Relaxed structures from a DFT study of these cases:
- an O vacancy with 2 Al in place of 2 Hf beside it near the interface of amorphous HfO2 on amorphous In2O3
- an O vacancy near the interface of amorphous HfO2 on amorphous In2O3

They can include metastable forms and reference structures, such as a clean host or a free molecule. Learned potentials proposed many of the starting structures, and made any amorphous part.

A periodic cell (Al2Hf38In52O157), relaxed in HSE06:
249
Lattice="11 0 0 0 11 0 0 0 26.2338" pbc="T T T"
Hf 5.506 5.468 0.246
O 5.757 9.438 0.245
O 0.037 4.612 0.304
O 9.607 7.232 0.337
Hf 7.676 8.033 0.36
In 9.865 0.348 0.588
O 1.042 0.82 0.557
O 7.75 0.723 0.709
In 1.759 5.798 0.656
O 3.787 6.386 0.742
O 2.701 3.668 0.94
O 2.754 9.668 1.18
In 5.699 0.307 1.353
In 0.762 2.969 1.398
In 4.277 8.265 1.436
O 3.763 1.279 1.558
O 6.303 7.206 1.636
O 8.608 9.225 1.768
O 9.903 2.039 1.889
In 7.91 2.899 2.049
In 10.663 8.375 1.953
O 5.61 4.537 2.07
O 1.421 7.293 2.168
In 2.12 0.193 2.464
O 6.121 1.965 2.582
In 4.191 3.071 2.638
O 0.978 4.763 2.862
O 8.285 4.788 2.934
O 0.186 10.212 3.075
O 5.598 10.201 3.235
O 1.347 1.981 3.267
In 6.499 5.896 3.401
O 4.182 7.568 3.448
In 7.417 9.216 3.411
In 10.146 5.349 3.631
In 2.346 6.483 3.818
O 10.071 7.452 3.815
In 10.282 1.468 3.909
O 8.248 2.057 4.081
O 3.477 4.519 4.135
In 6.327 0.984 4.528
O 7.185 7.523 4.453
O 2.643 10.584 4.503
O 4.355 2.032 4.608
In 1.573 3.625 4.633
O 10.436 3.442 4.768
In 4.179 9.078 4.882
In 0.767 9.602 5.042
O 7.865 10.479 4.966
O 2.208 8.075 5.342
O 6.405 5.004 5.387
In 8.312 3.569 5.559
O 1.283 5.589 5.563
In 8.958 7.504 5.639
O 10.68 0.483 5.679
O 9.22 5.473 5.692
In 4.775 3.744 5.774
In 3.203 0.901 6.099
O 5.079 10.709 6.135
O 6.687 2.389 6.19
O 1.818 2.548 6.397
O 10.344 8.903 6.475
O 4.636 7.931 6.644
In 8.994 10.557 6.672
In 10.767 4.937 7.011
In 2.617 6.73 7.005
In 6.027 6.337 7.117
O 4.178 5.22 7.209
O 7.597 7.855 7.167
O 4.216 2.362 7.424
O 9.645 3.102 7.434
In 0.346 1.569 7.519
O 1.896 10.901 7.561
In 6.003 1.355 7.813
In 5.752 9.332 7.844
O 1.566 4.993 8.134
O 7.417 10.76 8.073
O 10.069 6.407 8.342
O 10.145 0.089 8.397
In 2.974 3.596 8.532
O 7.284 5.14 8.59
O 1.648 7.654 8.565
In 0.369 9.255 8.578
O 4.739 10.94 8.937
In 8.273 7.159 9.085
O 5.989 7.662 9.088
O 1.537 2.135 9.343
In 8.717 3.467 9.351
In 2.693 0.305 9.531
O 6.64 2.378 9.537
In 0.692 6.021 9.724
O 9.575 8.857 9.721
O 10.469 4.294 10.005
In 8.667 10.777 10.031
O 4.069 4.137 10.168
In 6.055 4.459 10.151
O 1.429 9.924 10.37
O 9.303 1.766 10.627
In 5.647 0.825 10.758
O 6.688 10.008 10.831
In 0.411 2.844 11.101
In 5.667 7.972 11.115
O 3.682 1.044 11.234
O 7.939 7.285 11.182
O 3.581 7.392 11.15
O 7.818 4.236 11.324
O 0.428 7.144 11.446
O 1.665 4.78 11.5
O 5.735 5.879 11.684
In 2.009 8.543 11.799
In 3.664 5.39 11.91
In 9.697 8.255 11.85
O 8.986 10.214 12.162
In 8.318 2.563 12.43
O 6.696 1.229 12.467
O 1.132 1.711 12.742
In 7.629 5.874 12.739
In 3.182 2.085 12.937
O 10.234 3.643 12.862
In 0.201 5.49 12.935
O 4.443 3.661 13.12
O 5.859 8.635 13.137
In 7.081 10.29 13.135
O 0.328 9.072 13.344
O 9.474 6.77 13.43
O 3.145 8.868 13.518
In 10.161 10.697 13.826
O 9.295 1.529 14.01
O 3.984 6.106 14.052
O 7.245 3.379 14.215
O 1.525 4.041 14.228
O 3.65 0.788 14.46
Hf 0.201 2.597 14.523
O 6.624 5.944 14.574
O 0.817 6.511 14.675
Hf 4.631 8.023 14.679
In 2.128 10.222 14.656
Hf 5.457 4.202 14.804
O 8.932 9.285 14.825
O 6.962 0.216 15.136
O 0.57 0.519 15.172
Hf 2.467 5.518 15.332
Hf 10.383 7.87 15.287
Hf 7.972 2.065 15.615
O 9.696 3.448 15.649
O 6.435 8.356 15.761
O 3.635 3.851 15.87
O 3.819 9.639 15.932
O 1.063 8.835 15.964
Hf 4.849 0.581 16.113
O 5.889 2.45 16.209
O 9.176 6.296 16.211
O 3.442 7.123 16.332
Hf 7.142 6.679 16.549
O 9.21 0.578 16.619
O 0.938 2.464 16.575
O 5.774 5.172 16.742
Hf 7.934 9.92 16.667
O 1.682 5.009 17.091
O 9.636 8.719 17.227
Hf 9.414 4.566 17.268
O 5.989 10.456 17.319
O 3.423 1.134 17.393
Hf 2.566 8.614 17.352
Hf 0.126 0.877 17.477
Hf 2.657 3.137 17.538
O 8.041 3.051 17.452
Hf 6.299 3.848 18.099
O 1.3 10.309 18.162
O 7.8 5.407 18.253
O 6.944 7.878 18.259
O 1.21 7.342 18.476
O 4.45 3.215 18.585
O 10.726 4.657 18.749
Al 1.26 5.593 18.668
O 3.729 9.405 18.775
O 7.942 10.431 18.779
O 10.019 1.776 18.964
O 1.514 1.884 18.998
Hf 10.564 8.543 19.081
Hf 5.995 9.651 19.191
Hf 2.865 0.26 19.372
O 2.281 4.364 19.436
O 4.917 0.313 19.707
O 9.242 7.279 19.806
O 5.924 4.863 19.881
Hf 7.231 6.636 20.044
O 10.322 10.279 20.041
Hf 8.726 0.677 20.192
Hf 0.18 3.159 20.186
O 7.129 2.138 20.352
O 5.675 8.034 20.378
Hf 4.092 3.937 20.483
O 3.566 1.962 20.912
O 0.332 8.106 21
O 6.942 10.544 21.13
O 8.423 5.282 21.171
O 1.979 10.806 21.167
Hf 5.543 1.163 21.342
O 9.521 2.629 21.281
O 0.2 5.02 21.306
Hf 7.537 3.648 21.839
Hf 9.99 6.685 21.803
O 1.089 2.642 21.928
O 7.844 7.611 21.939
Al 4.94 7.801 21.943
O 5.432 3.218 22.028
O 3.142 4.81 21.956
Hf 0.23 9.918 21.994
O 9.332 0.085 22.147
O 5.563 6.168 22.182
O 3.273 7.889 22.216
Hf 2.523 1.224 22.732
O 4.462 0.292 22.771
Hf 7.858 9.575 22.822
Hf 1.326 4.538 23.026
O 9.809 8.735 22.971
Hf 10.115 1.897 23.203
O 5.827 8.767 23.177
O 0.667 0.558 23.331
O 8.008 2.32 23.265
O 0.597 6.553 23.32
O 6.944 4.634 23.54
Hf 4.583 4.701 23.543
Hf 7.035 6.629 23.693
O 2.925 2.944 23.798
O 1.134 9.099 23.821
O 10.646 3.699 23.949
O 9.206 6.26 23.861
Hf 2.505 7.473 23.94
O 6.973 10.915 24.031
O 2.691 5.458 24.341
Hf 4.991 10.275 24.505
O 5.135 6.392 24.615
O 7.974 8.467 24.672
O 2.983 0.423 24.765
Hf 10.465 7.851 24.757
O 9.435 1.175 24.966
O 3.509 8.925 24.981
Hf 7.422 1.663 25.128
O 4.979 3.858 25.398
In 9.303 4.778 25.407
O 5.409 1.119 25.562
O 1.262 7.505 25.703
Hf 1.774 10.035 25.659
In 3.549 2.277 25.781
O 7.36 6.125 25.798
O 10.744 9.572 26.148
O 7.951 3.392 26.19

A periodic cell (Hf40In52O158), relaxed in r2SCAN:
250
Lattice="11 0 0 0 11 0 0 0 26.2338" pbc="T T T"
O 10.858 9.507 0.056
Hf 5.418 5.425 0.191
O 5.878 9.504 0.224
O 9.524 7.126 0.27
Hf 7.737 8.226 0.28
O 0.006 4.577 0.398
O 1.128 0.81 0.532
In 9.85 0.286 0.561
O 3.83 6.518 0.565
O 7.744 0.888 0.722
In 1.759 5.75 0.662
O 2.749 3.69 0.965
O 2.854 9.634 1.215
In 5.74 0.364 1.37
In 0.798 2.921 1.413
In 4.443 8.306 1.503
O 3.781 1.269 1.581
O 8.697 9.383 1.711
O 9.943 1.991 1.847
O 6.537 7.459 1.84
In 7.954 2.87 2.001
O 5.547 4.685 2.019
In 10.696 8.39 1.971
O 1.442 7.277 2.168
In 2.167 0.153 2.491
O 6.104 2.063 2.594
In 4.198 3.088 2.664
O 1.033 4.76 2.876
O 8.256 4.729 2.991
O 0.233 10.218 3.135
O 5.624 10.165 3.193
O 1.394 1.954 3.276
In 7.442 9.075 3.346
In 6.5 5.933 3.429
O 4.253 7.467 3.457
In 10.158 5.332 3.601
O 9.921 7.439 3.723
In 2.364 6.447 3.829
In 10.3 1.367 3.87
O 8.265 1.956 4.025
O 3.506 4.493 4.167
In 6.367 0.918 4.519
O 2.723 10.543 4.507
O 4.376 1.976 4.614
O 7.102 7.524 4.612
O 10.427 3.389 4.683
In 1.57 3.595 4.659
In 4.255 9.018 4.895
O 7.914 10.383 4.915
In 0.851 9.627 5.124
O 2.255 8.041 5.339
O 6.444 4.951 5.378
In 8.337 3.538 5.473
O 1.271 5.57 5.565
O 10.71 0.473 5.695
O 9.259 5.46 5.677
In 8.96 7.494 5.666
In 4.818 3.685 5.789
In 3.247 0.861 6.116
O 5.143 10.657 6.143
O 6.734 2.337 6.174
O 1.856 2.532 6.425
O 10.382 8.865 6.477
In 9.005 10.526 6.649
O 4.647 7.878 6.671
In 2.66 6.692 7.018
In 10.771 4.927 7.05
In 6.071 6.302 7.095
O 4.223 5.162 7.227
O 7.616 7.869 7.226
O 4.252 2.309 7.44
O 9.655 3.068 7.38
In 0.354 1.553 7.523
O 1.909 10.836 7.523
In 6.045 1.32 7.82
In 5.784 9.279 7.881
O 1.612 4.985 8.125
O 7.447 10.732 8.083
O 10.108 6.449 8.34
O 10.165 0.052 8.39
In 3.001 3.561 8.533
O 7.309 5.118 8.571
O 1.715 7.64 8.592
In 0.362 9.187 8.579
O 4.752 10.906 8.949
In 8.279 7.122 9.128
O 5.976 7.594 9.129
O 1.561 2.088 9.335
In 8.711 3.452 9.3
In 2.697 0.243 9.526
O 6.655 2.369 9.544
In 0.746 6.002 9.736
O 9.567 8.821 9.714
O 10.509 4.261 9.883
In 8.68 10.777 9.997
O 4.076 4.094 10.199
In 6.058 4.473 10.158
O 1.402 9.895 10.385
O 9.336 1.781 10.593
In 5.637 0.814 10.781
O 6.69 9.991 10.848
In 0.398 2.823 11.064
O 7.918 7.272 11.23
O 3.577 7.366 11.203
In 5.679 7.959 11.162
O 3.657 0.971 11.272
O 7.858 4.277 11.28
O 1.669 4.727 11.489
O 0.438 7.102 11.462
O 5.726 5.847 11.749
In 9.7 8.252 11.834
In 2.016 8.537 11.85
In 3.65 5.356 11.959
O 9.041 10.264 12.069
In 8.324 2.597 12.38
O 6.718 1.256 12.467
O 1.079 1.652 12.735
O 10.253 3.659 12.817
In 7.617 5.84 12.817
In 3.144 2.082 12.937
In 0.24 5.493 12.963
O 4.43 3.632 13.132
In 7.155 10.294 13.129
O 5.874 8.656 13.175
O 0.334 9.048 13.255
O 9.473 6.779 13.442
O 3.188 8.834 13.598
In 10.3 10.792 13.646
O 9.276 1.555 13.961
O 3.941 6.029 14.146
O 7.232 3.586 14.186
O 1.544 4.061 14.239
O 3.676 0.849 14.514
Hf 0.204 2.639 14.519
O 6.466 6.152 14.601
Hf 4.694 7.967 14.715
O 8.933 9.407 14.65
In 2.219 10.286 14.681
Hf 5.351 4.3 14.82
O 0.78 6.486 14.763
O 6.92 0.299 15.086
O 0.594 0.582 15.145
Hf 10.343 7.89 15.208
Hf 7.952 2.153 15.526
Hf 2.409 5.514 15.528
O 9.693 3.506 15.567
O 6.493 8.477 15.82
O 1.008 8.947 15.822
O 3.594 3.86 15.95
O 9.136 6.304 16.12
O 3.837 9.697 16.077
Hf 4.867 0.603 16.182
O 5.887 2.513 16.2
O 3.39 7.179 16.332
O 9.2 0.669 16.527
Hf 7.99 10.018 16.486
O 0.934 2.545 16.584
Hf 7.157 6.731 16.571
O 5.766 5.228 16.755
O 9.505 8.677 17.039
Hf 9.435 4.602 17.223
Hf 2.355 8.601 17.302
Hf 0.112 0.907 17.386
O 8.096 3.051 17.396
O 1.749 5.076 17.369
O 6.181 10.63 17.41
O 3.505 1.146 17.535
Hf 2.619 3.16 17.695
Hf 6.349 3.839 18.026
O 0.793 7.473 18.042
O 1.201 10.333 18.072
O 7.829 5.44 18.187
O 6.744 7.787 18.339
O 4.449 3.424 18.645
O 10.617 4.507 18.786
O 8.349 10.224 18.753
O 10.008 1.643 18.967
O 1.445 1.733 18.959
Hf 10.275 8.633 18.997
O 3.218 9.069 19.132
Hf 6.42 9.711 19.21
Hf 1.173 5.877 19.326
Hf 2.794 0.18 19.413
O 2.11 3.979 19.625
O 3.173 6.253 19.564
O 4.866 10.985 19.677
O 6.274 4.605 19.915
O 8.967 7.455 19.867
Hf 0.219 3.014 20.127
Hf 7.05 6.625 20.11
Hf 8.828 0.65 20.323
O 7.117 1.995 20.319
O 10.412 10.169 20.284
Hf 4.125 4.503 20.38
O 0.375 7.503 20.497
O 5.75 8.361 20.501
Hf 3.878 7.769 20.666
O 3.43 1.678 20.843
O 7.118 10.537 21.084
Hf 5.392 1.146 21.193
O 0.245 5.002 21.181
O 8.438 5.258 21.152
O 9.48 2.55 21.258
O 5.111 6.171 21.272
O 1.955 10.638 21.261
Hf 7.434 3.625 21.654
Hf 9.866 6.643 21.749
O 5.261 3.159 21.856
O 0.986 2.584 22.013
O 3.005 4.726 22.038
O 7.688 7.543 21.992
Hf 0.269 9.989 22.194
O 9.375 0.113 22.317
O 2.914 7.93 22.295
O 4.517 0.226 22.731
Hf 2.547 1.165 22.707
O 9.859 8.562 22.676
Hf 7.88 9.572 22.88
Hf 1.201 4.553 23.041
Hf 10.101 1.961 23.214
O 6.531 4.78 23.184
O 8 2.592 23.312
O 0.448 6.477 23.308
O 0.668 0.565 23.425
Hf 4.423 4.407 23.498
Hf 6.712 6.71 23.575
O 6.081 8.736 23.596
O 3.01 2.808 23.822
O 6.992 0.08 23.93
O 8.969 6.316 23.902
O 1.074 9.07 23.909
O 10.575 3.759 23.988
O 4.704 6.34 24.143
Hf 2.695 7.296 24.139
O 2.461 5.249 24.517
Hf 5.055 10.294 24.505
O 3.02 0.341 24.742
Hf 10.44 7.857 24.697
O 8.54 8.965 24.803
O 9.412 1.269 25
O 3.58 8.889 25.009
Hf 7.405 1.76 25.087
O 4.956 3.815 25.394
In 9.347 4.883 25.439
O 5.416 1.141 25.572
O 6.909 6.543 25.624
O 1.276 7.434 25.679
Hf 1.84 9.971 25.698
In 3.494 2.175 25.836
O 7.829 3.616 26.159
